Relaxed structures from a DFT study of these cases:
- an antiparallel bilayer of HfS2 in AbC AcB stacking; sites lettered from the bottom, anions in capitals
- an antiparallel bilayer of HfS2 midway between AbC AcB and AbC BaC stacking; sites lettered from the bottom, anions in capitals

They can include metastable forms, forms that only their symmetry keeps from distorting, and reference structures, such as a clean host or a free molecule. Many lattices were held, and may come from another functional.

A free-standing sheet (2 Hf and 4 S atoms), relaxed in r2SCAN+rVV10:
6
Lattice="3.1411 -1.8135 0 3.1411 1.8135 0 0 0 23" pbc="T T F"
S 0 0 7.077
Hf 2.094 0 8.516
S 4.188 0 9.954
S 0 0 13.046
Hf 4.188 0 14.485
S 2.094 0 15.923

A free-standing sheet (2 Hf and 4 S atoms), relaxed in r2SCAN+rVV10 with the layers' lateral shift held:
6
Lattice="3.1411 -1.8135 0 3.1411 1.8135 0 0 0 23" pbc="T T F"
S 0 0 7.036
Hf 2.094 0 8.474
S 4.188 0 9.912
S 1.047 0 13.088
Hf 5.236 0 14.526
S 3.141 0 15.964

A free-standing sheet (2 Hf and 4 S atoms), relaxed in rev-vdW-DF2:
6
Lattice="3.1325 -1.8085 0 3.1325 1.8085 0 0 0 24" pbc="T T F"
S 0 0 7.58
Hf 2.088 0 9.035
S 4.177 0 10.49
S 0 0 13.51
Hf 4.177 0 14.965
S 2.088 0 16.419

A free-standing sheet (2 Hf and 4 S atoms), relaxed in rev-vdW-DF2 with the layers' lateral shift held:
6
Lattice="3.1325 -1.8085 0 3.1325 1.8085 0 0 0 24" pbc="T T F"
S 0 0 7.54
Hf 2.089 0 8.994
S 4.176 0 10.449
S 1.044 0 13.551
Hf 5.221 0 15.006
S 3.132 0 16.46

A free-standing sheet (1 Hf and 2 S atoms), relaxed in LDA with the lattice free:
3
Lattice="3.0868 -1.7822 0 3.0868 1.7822 0 0 0 17" pbc="T T F"
S 0 0 7.057
Hf 2.058 0 8.5
S 4.116 0 9.943

A free-standing sheet (2 Hf and 4 S atoms), relaxed in LDA:
6
Lattice="3.0868 -1.7822 0 3.0868 1.7822 0 0 0 23" pbc="T T F"
S 0 0 7.166
Hf 2.058 0 8.608
S 4.116 0 10.055
S 0 0 12.945
Hf 4.116 0 14.392
S 2.058 0 15.834

A free-standing sheet (2 Hf and 4 S atoms), relaxed in LDA with the layers' lateral shift held:
6
Lattice="3.0868 -1.7822 0 3.0868 1.7822 0 0 0 23" pbc="T T F"
S 0 0 7.123
Hf 2.059 0 8.565
S 4.115 0 10.011
S 1.029 0 12.989
Hf 5.145 0 14.435
S 3.087 0 15.877
